Relaxed structures from a DFT study of these cases:
- perovskite SrTiO3 with 3 Y for Sr and 3 Al for Ti in 8 formula units; one quasi-random cell, stress-free
- perovskite YAlO3; stress-free

They can include metastable forms, forms that only their symmetry keeps from distorting, and reference structures, such as a clean host or a free molecule. Many lattices were held, and may come from another functional. Learned potentials proposed many of the starting structures, and made any amorphous part.

A crystal, started in the perovskite structure (3 Al, 24 O, 5 Sr, 5 Ti and 3 Y atoms), loosely relaxed in PBEsol with the lattice free:
40
Lattice="7.6292 0.0009 -0.0208 0.0009 7.5969 -0.0008 -0.0208 -0.0008 7.6638" pbc="T T T"
O 1.777 5.453 -0.003
O 5.479 3.802 1.743
O 1.591 7.589 1.706
O 3.862 1.515 1.812
O 3.859 6.094 1.77
Ti 1.925 1.924 1.909
Ti 5.731 1.911 1.861
Ti 1.91 5.706 1.923
Ti 5.711 5.706 1.863
O 5.999 0.007 2.162
O 0.042 2.276 2.215
O 2.403 3.802 2.202
O 0.054 5.324 2.258
Y 3.965 0.044 3.711
O 2.22 1.579 3.812
O 5.49 2.151 3.817
O 5.441 5.446 3.819
O 2.271 6.034 3.807
Sr 0.119 0.037 3.858
Y 7.366 3.778 4.036
Y 3.794 3.764 4.078
O 1.777 3.783 5.267
O 5.512 0 5.455
O -0.013 1.894 5.522
O 7.595 5.716 5.469
Al 1.902 1.91 5.693
Al 5.683 1.896 5.71
Ti 1.91 5.727 5.713
Al 5.686 5.708 5.706
O 3.786 2.092 5.799
O 5.81 3.804 5.769
O 1.946 0.013 5.918
O 3.804 5.505 5.863
Sr 0.005 0.037 7.488
Sr 3.846 0.038 7.493
O 5.846 1.76 7.626
Sr 3.771 3.777 7.636
Sr 7.523 3.784 7.599
O 5.888 5.851 7.627
O 1.787 2.126 7.652

A crystal, started in the perovskite structure (3 Al, 24 O, 5 Sr, 5 Ti and 3 Y atoms), relaxed in PBEsol with the lattice free:
40
Lattice="7.6209 0.0019 -0.012 0.0019 7.6137 0.0006 -0.012 0.0006 7.65" pbc="T T T"
O 2.058 1.647 0.027
O 5.579 1.945 0.028
Sr 7.548 3.744 0
O 5.542 5.569 0.023
O 2.128 5.875 0.028
Sr 3.778 3.746 0.086
O 1.69 3.763 1.68
O 0.028 1.509 1.826
O 0.048 6.015 1.762
Ti 1.886 1.864 1.938
Ti 5.722 1.876 1.969
Ti 5.708 5.645 1.977
Ti 1.872 5.657 1.979
O 5.333 7.565 2.007
O 6.194 3.753 2.125
O 3.836 2.238 2.227
O 3.846 5.262 2.264
O 2.323 7.558 2.371
O 1.629 5.246 3.848
O 5.875 1.776 3.868
O 1.692 2.262 3.868
O 5.975 5.732 3.858
Sr 0.026 7.592 3.867
Y 4.009 0.004 3.974
Y 3.618 3.723 4.069
Y 7.459 3.726 4.101
O 3.789 1.756 5.445
O 3.816 5.771 5.359
O 5.546 3.765 5.538
O 1.863 7.585 5.507
Al 5.689 5.661 5.75
Al 1.885 1.867 5.759
Al 5.695 1.867 5.761
O 7.607 2.045 5.823
Ti 1.882 5.678 5.788
O 5.723 7.566 5.772
O 2.107 3.752 5.937
O 7.597 5.503 5.878
Sr 7.59 7.612 7.501
Sr 3.879 7.599 7.579

A crystal, started in the perovskite structure (3 Al, 24 O, 5 Sr, 5 Ti and 3 Y atoms), relaxed in r2SCAN+rVV10 with the lattice free:
40
Lattice="7.6231 0.0032 -0.0051 0.0032 7.6226 0.0006 -0.005 0.0006 7.6547" pbc="T T T"
O 2.037 1.659 0.022
O 5.601 1.922 0.028
O 5.551 5.604 0.024
O 2.123 5.874 0.028
Sr 3.792 3.75 0.066
O 1.674 3.767 1.696
O 0.046 6.018 1.771
O 0.025 1.517 1.851
Ti 1.887 1.873 1.939
Ti 5.726 1.877 1.972
Ti 1.875 5.666 1.981
Ti 5.714 5.654 1.983
O 5.344 7.574 2.044
O 6.181 3.757 2.103
O 3.836 2.236 2.203
O 3.847 5.269 2.257
O 2.32 7.565 2.352
O 5.852 1.824 3.881
O 1.729 2.245 3.875
O 1.644 5.269 3.851
O 5.976 5.694 3.871
Sr 0.015 7.598 3.885
Y 3.977 0.014 4.006
Y 3.667 3.723 4.072
Y 7.479 3.725 4.093
O 3.831 5.756 5.385
O 3.799 1.785 5.489
O 1.904 7.599 5.502
O 5.583 3.771 5.591
Al 1.892 1.87 5.765
Al 5.708 1.869 5.772
O 7.619 2.018 5.812
Ti 1.889 5.68 5.792
Al 5.702 5.671 5.759
O 5.716 7.577 5.751
O 2.082 3.755 5.934
O 7.606 5.545 5.885
Sr 7.59 7.622 7.518
Sr 7.549 3.749 7.642
Sr 3.879 7.612 7.602

A crystal, started in the perovskite structure (3 Al, 24 O, 5 Sr, 5 Ti and 3 Y atoms), relaxed in LDA with the lattice free:
40
Lattice="7.5501 0.0033 -0.0089 0.0033 7.5435 -0.0011 -0.0089 -0.0012 7.5861" pbc="T T T"
O 2.034 1.632 0.027
O 5.531 1.936 0.027
Sr 7.482 3.709 -0.001
O 5.492 5.512 0.022
O 2.103 5.824 0.032
Sr 3.742 3.712 0.084
O 1.663 3.73 1.671
O 0.024 1.487 1.815
O 0.042 5.97 1.752
Ti 1.878 1.843 1.925
Ti 5.675 1.856 1.948
Ti 1.869 5.606 1.96
Ti 5.67 5.598 1.953
O 5.273 7.498 1.974
O 6.14 3.721 2.115
O 3.797 2.227 2.201
O 3.804 5.212 2.242
O 2.306 7.492 2.354
O 5.809 1.748 3.838
O 1.681 2.242 3.838
O 1.618 5.198 3.82
O 5.903 5.698 3.829
Sr 0.034 7.521 3.836
Y 3.993 7.539 3.939
Y 3.597 3.687 4.033
Y 7.4 3.692 4.066
O 3.784 5.713 5.326
O 3.756 1.739 5.409
O 5.499 3.729 5.488
O 1.852 7.515 5.462
Al 1.872 1.847 5.712
Al 5.645 1.848 5.716
Ti 1.868 5.624 5.735
Al 5.641 5.608 5.705
O 5.675 7.495 5.735
O 7.538 2.022 5.771
O 7.524 5.452 5.827
O 2.083 3.715 5.892
Sr 7.528 7.54 7.437
Sr 3.846 7.528 7.507
